Relaxed structures from a DFT study of atomic H adsorbed on Rh(111) precovered with 11.9 H per nm²

They can include metastable forms and reference structures, such as a clean host or a free molecule. Learned potentials proposed many of the starting structures, and made any amorphous part.

A slab (H13Rh64), relaxed in rev-vdW-DF2 with the first 32 atoms held:
77
Lattice="10.7803 0 0 -5.3901 9.336 0 0 0 22.5" pbc="T T F"
Rh 0 1.556 6
Rh 2.695 1.556 6
Rh 5.39 1.556 6
Rh 8.085 1.556 6
Rh -1.347 3.89 6
Rh 1.347 3.89 6
Rh 4.043 3.89 6
Rh 6.738 3.89 6
Rh -2.695 6.224 6
Rh 0 6.224 6
Rh 2.695 6.224 6
Rh 5.39 6.224 6
Rh -4.043 8.558 6
Rh -1.348 8.558 6
Rh 1.348 8.558 6
Rh 4.043 8.558 6
Rh 1.347 0.778 8.2
Rh 4.043 0.778 8.2
Rh 6.738 0.778 8.2
Rh 9.433 0.778 8.2
Rh 0 3.112 8.2
Rh 2.695 3.112 8.2
Rh 5.39 3.112 8.2
Rh 8.085 3.112 8.2
Rh -1.347 5.446 8.2
Rh 1.347 5.446 8.2
Rh 4.043 5.446 8.2
Rh 6.738 5.446 8.2
Rh -2.695 7.78 8.2
Rh 0 7.78 8.2
Rh 2.695 7.78 8.2
Rh 5.39 7.78 8.2
Rh -0.001 0.001 10.36
Rh -1.348 2.338 10.367
Rh 1.347 2.339 10.366
Rh 4.039 2.334 10.364
Rh 6.739 2.334 10.366
Rh -2.692 4.672 10.375
Rh -0.001 4.671 10.375
Rh 2.69 4.671 10.375
Rh 5.388 4.671 10.364
Rh -4.04 7.001 10.365
Rh -1.345 7.001 10.374
Rh 1.345 7.001 10.375
Rh 4.038 7 10.366
Rh -2.693 9.335 10.365
Rh -0.002 9.332 10.375
Rh 2.691 9.335 10.367
Rh -0.009 1.541 12.568
Rh 2.681 1.561 12.565
Rh 5.378 1.593 12.578
Rh 8.078 1.56 12.565
Rh -1.36 3.881 12.605
Rh 1.339 3.881 12.607
Rh 4.059 3.88 12.579
Rh 6.7 3.882 12.578
Rh -2.723 6.24 12.606
Rh -0.013 6.232 12.599
Rh 2.699 6.236 12.607
Rh 5.379 6.233 12.566
Rh -4.074 8.576 12.572
Rh -1.375 8.574 12.606
Rh 1.349 8.573 12.605
Rh 4.051 8.573 12.568
H 10.775 0.003 13.597
H 4.027 0.804 13.562
H 6.739 0.801 13.56
H -0.01 3.098 13.577
H 2.698 3.103 13.563
H 8.067 3.099 13.56
H -1.354 5.449 13.567
H 4.051 5.448 13.563
H 6.708 5.446 13.562
H 1.339 5.451 13.568
H -2.727 7.799 13.581
H -0.006 7.784 13.567
H 2.703 7.794 13.577

A slab (H13Rh64), relaxed in rev-vdW-DF2 with the first 32 atoms held:
77
Lattice="10.7803 0 0 -5.3901 9.336 0 0 0 22.5" pbc="T T F"
Rh 0 1.556 6
Rh 2.695 1.556 6
Rh 5.39 1.556 6
Rh 8.085 1.556 6
Rh -1.347 3.89 6
Rh 1.347 3.89 6
Rh 4.043 3.89 6
Rh 6.738 3.89 6
Rh -2.695 6.224 6
Rh 0 6.224 6
Rh 2.695 6.224 6
Rh 5.39 6.224 6
Rh -4.043 8.558 6
Rh -1.348 8.558 6
Rh 1.348 8.558 6
Rh 4.043 8.558 6
Rh 1.347 0.778 8.2
Rh 4.043 0.778 8.2
Rh 6.738 0.778 8.2
Rh 9.433 0.778 8.2
Rh 0 3.112 8.2
Rh 2.695 3.112 8.2
Rh 5.39 3.112 8.2
Rh 8.085 3.112 8.2
Rh -1.347 5.446 8.2
Rh 1.347 5.446 8.2
Rh 4.043 5.446 8.2
Rh 6.738 5.446 8.2
Rh -2.695 7.78 8.2
Rh 0 7.78 8.2
Rh 2.695 7.78 8.2
Rh 5.39 7.78 8.2
Rh 0 0 10.376
Rh 2.688 0.003 10.374
Rh 5.385 0.004 10.355
Rh 8.089 0.004 10.364
Rh -1.346 2.335 10.372
Rh 1.346 2.33 10.375
Rh 4.038 2.336 10.373
Rh 6.739 2.339 10.365
Rh -0.003 4.663 10.364
Rh 2.697 4.666 10.367
Rh 5.391 4.67 10.374
Rh 8.083 4.669 10.373
Rh -1.355 7.002 10.365
Rh 1.348 7.002 10.355
Rh 4.047 7.003 10.372
Rh 6.735 7.002 10.376
Rh 0.019 6.242 12.543
Rh 1.309 8.566 12.54
Rh 5.41 1.531 12.566
Rh 8.05 1.547 12.572
Rh -0.013 1.563 12.609
Rh 2.691 1.559 12.61
Rh -1.344 3.903 12.607
Rh 1.334 3.926 12.573
Rh 4.019 3.903 12.599
Rh 6.728 3.884 12.597
Rh -2.688 6.237 12.603
Rh 2.64 6.226 12.572
Rh 5.374 6.232 12.6
Rh -1.315 8.55 12.569
Rh -4.051 8.563 12.603
Rh 4.008 8.569 12.608
H 5.389 3.095 13.55
H 1.346 0.778 13.581
H 4.074 0.76 13.557
H 9.401 0.783 13.575
H 0.001 3.133 13.575
H 2.684 3.13 13.569
H 8.064 3.107 13.564
H 6.733 5.449 13.563
H -1.33 5.47 13.564
H 4.011 5.451 13.561
H -2.674 7.786 13.562
H 2.638 7.783 13.554
H 5.379 7.786 13.572

A slab (H13Rh64), relaxed in rev-vdW-DF2 with the first 32 atoms held:
77
Lattice="10.7803 0 0 -5.3901 9.336 0 0 0 22.5" pbc="T T F"
Rh 0 1.556 6
Rh 2.695 1.556 6
Rh 5.39 1.556 6
Rh 8.085 1.556 6
Rh -1.347 3.89 6
Rh 1.347 3.89 6
Rh 4.043 3.89 6
Rh 6.738 3.89 6
Rh -2.695 6.224 6
Rh 0 6.224 6
Rh 2.695 6.224 6
Rh 5.39 6.224 6
Rh -4.043 8.558 6
Rh -1.348 8.558 6
Rh 1.348 8.558 6
Rh 4.043 8.558 6
Rh 1.347 0.778 8.2
Rh 4.043 0.778 8.2
Rh 6.738 0.778 8.2
Rh 9.433 0.778 8.2
Rh 0 3.112 8.2
Rh 2.695 3.112 8.2
Rh 5.39 3.112 8.2
Rh 8.085 3.112 8.2
Rh -1.347 5.446 8.2
Rh 1.347 5.446 8.2
Rh 4.043 5.446 8.2
Rh 6.738 5.446 8.2
Rh -2.695 7.78 8.2
Rh 0 7.78 8.2
Rh 2.695 7.78 8.2
Rh 5.39 7.78 8.2
Rh 5.388 0 10.374
Rh 1.35 2.33 10.364
Rh 4.043 2.333 10.374
Rh 6.733 2.333 10.365
Rh 9.431 2.328 10.355
Rh -0.001 4.672 10.355
Rh 2.698 4.67 10.365
Rh 5.388 4.67 10.375
Rh 8.08 4.672 10.366
Rh -4.044 7.003 10.377
Rh -1.352 7.006 10.373
Rh 1.348 7.007 10.365
Rh 4.046 7.005 10.373
Rh -2.694 9.335 10.376
Rh 2.694 9.332 10.371
Rh 5.391 9.33 10.372
Rh -1.341 3.87 12.539
Rh 1.308 3.914 12.545
Rh -0.023 1.601 12.57
Rh 2.666 1.575 12.6
Rh 5.391 1.57 12.595
Rh 8.085 1.6 12.568
Rh 4.016 3.905 12.605
Rh 6.758 3.882 12.569
Rh -2.694 6.209 12.606
Rh 0.02 6.197 12.572
Rh 2.659 6.217 12.573
Rh 5.38 6.229 12.609
Rh -4.055 8.566 12.603
Rh -1.358 8.56 12.6
Rh 1.338 8.552 12.601
Rh 4.03 8.57 12.611
H 1.327 0.801 13.563
H 4.037 0.786 13.56
H 6.74 0.8 13.554
H 9.419 0.828 13.563
H 2.66 3.133 13.563
H 5.401 3.117 13.557
H -1.33 5.412 13.551
H 4.019 5.449 13.573
H 6.748 5.429 13.569
H -2.697 7.776 13.571
H 0 7.764 13.562
H 2.672 7.772 13.574
H 5.386 7.784 13.583

A slab (H13Rh64), relaxed in rev-vdW-DF2 with the first 32 atoms held:
77
Lattice="10.7803 0 0 -5.3901 9.336 0 0 0 22.5" pbc="T T F"
Rh 0 1.556 6
Rh 2.695 1.556 6
Rh 5.39 1.556 6
Rh 8.085 1.556 6
Rh -1.347 3.89 6
Rh 1.347 3.89 6
Rh 4.043 3.89 6
Rh 6.738 3.89 6
Rh -2.695 6.224 6
Rh 0 6.224 6
Rh 2.695 6.224 6
Rh 5.39 6.224 6
Rh -4.043 8.558 6
Rh -1.348 8.558 6
Rh 1.348 8.558 6
Rh 4.043 8.558 6
Rh 1.347 0.778 8.2
Rh 4.043 0.778 8.2
Rh 6.738 0.778 8.2
Rh 9.433 0.778 8.2
Rh 0 3.112 8.2
Rh 2.695 3.112 8.2
Rh 5.39 3.112 8.2
Rh 8.085 3.112 8.2
Rh -1.347 5.446 8.2
Rh 1.347 5.446 8.2
Rh 4.043 5.446 8.2
Rh 6.738 5.446 8.2
Rh -2.695 7.78 8.2
Rh 0 7.78 8.2
Rh 2.695 7.78 8.2
Rh 5.39 7.78 8.2
Rh 2.699 0.003 10.365
Rh 5.388 0 10.378
Rh 8.08 0.001 10.368
Rh 10.777 0.002 10.359
Rh -1.35 2.337 10.367
Rh 1.35 2.338 10.366
Rh 4.042 2.334 10.372
Rh 6.735 2.331 10.373
Rh -2.694 4.668 10.368
Rh 0.001 4.671 10.373
Rh 2.692 4.67 10.375
Rh 5.387 4.666 10.365
Rh -4.042 7.002 10.356
Rh -1.343 7.003 10.372
Rh 1.344 7.001 10.375
Rh 4.036 7 10.365
Rh 5.407 6.233 12.541
Rh -0.007 1.539 12.568
Rh 2.668 1.554 12.568
Rh 5.38 1.564 12.613
Rh 8.091 1.553 12.569
Rh -1.368 3.889 12.598
Rh 1.336 3.881 12.6
Rh 4.046 3.904 12.608
Rh 6.725 3.925 12.575
Rh -2.748 6.225 12.57
Rh -0.016 6.232 12.6
Rh 2.703 6.239 12.606
Rh -4.072 8.561 12.569
Rh -1.379 8.569 12.605
Rh 1.352 8.569 12.602
Rh 4.054 8.57 12.57
H 4.017 0.784 13.574
H 6.749 0.779 13.572
H -0.014 3.098 13.567
H 2.68 3.11 13.567
H 5.392 3.133 13.577
H 8.08 3.118 13.557
H -1.377 5.446 13.556
H 1.341 5.451 13.565
H 4.06 5.464 13.567
H -2.738 7.775 13.57
H -0.005 7.786 13.566
H 2.706 7.793 13.578
H 5.385 9.332 13.595

A slab (H13Rh64), relaxed in rev-vdW-DF2 with the first 32 atoms held:
77
Lattice="10.7803 0 0 -5.3901 9.336 0 0 0 22.5" pbc="T T F"
Rh 0 1.556 6
Rh 2.695 1.556 6
Rh 5.39 1.556 6
Rh 8.085 1.556 6
Rh -1.347 3.89 6
Rh 1.347 3.89 6
Rh 4.043 3.89 6
Rh 6.738 3.89 6
Rh -2.695 6.224 6
Rh 0 6.224 6
Rh 2.695 6.224 6
Rh 5.39 6.224 6
Rh -4.043 8.558 6
Rh -1.348 8.558 6
Rh 1.348 8.558 6
Rh 4.043 8.558 6
Rh 1.347 0.778 8.2
Rh 4.043 0.778 8.2
Rh 6.738 0.778 8.2
Rh 9.433 0.778 8.2
Rh 0 3.112 8.2
Rh 2.695 3.112 8.2
Rh 5.39 3.112 8.2
Rh 8.085 3.112 8.2
Rh -1.347 5.446 8.2
Rh 1.347 5.446 8.2
Rh 4.043 5.446 8.2
Rh 6.738 5.446 8.2
Rh -2.695 7.78 8.2
Rh 0 7.78 8.2
Rh 2.695 7.78 8.2
Rh 5.39 7.78 8.2
Rh 0.001 0.003 10.373
Rh 2.694 0 10.375
Rh 5.386 0.003 10.376
Rh 8.082 0.004 10.368
Rh -1.347 2.336 10.365
Rh 1.347 2.335 10.375
Rh 4.04 2.334 10.366
Rh 6.735 2.334 10.363
Rh -2.694 4.67 10.364
Rh -0.003 4.669 10.377
Rh 2.694 4.665 10.377
Rh 5.388 4.668 10.365
Rh -4.042 7.004 10.365
Rh -1.351 7.003 10.376
Rh 1.343 7.001 10.366
Rh 4.043 7 10.37
Rh -0.027 1.568 12.596
Rh 2.696 1.569 12.596
Rh 5.392 1.594 12.574
Rh 8.062 1.585 12.569
Rh -1.399 3.89 12.572
Rh 1.337 3.899 12.607
Rh 4.068 3.888 12.576
Rh 6.727 3.894 12.571
Rh -2.732 6.203 12.57
Rh -0.002 6.237 12.605
Rh 5.393 6.21 12.57
Rh 2.687 6.258 12.575
Rh 4.004 8.549 12.575
Rh -4.058 8.551 12.598
Rh -1.355 8.564 12.61
Rh 1.363 8.551 12.576
H 6.74 0.79 13.548
H 4.047 5.456 13.546
H 1.338 0.784 13.555
H 4.041 0.801 13.566
H 9.402 0.783 13.551
H -0.031 3.118 13.562
H 2.706 3.116 13.564
H -1.376 5.443 13.552
H 1.349 5.468 13.572
H -2.719 7.771 13.564
H 0.009 7.785 13.577
H 5.37 7.765 13.552
H 6.642 3.915 14.145
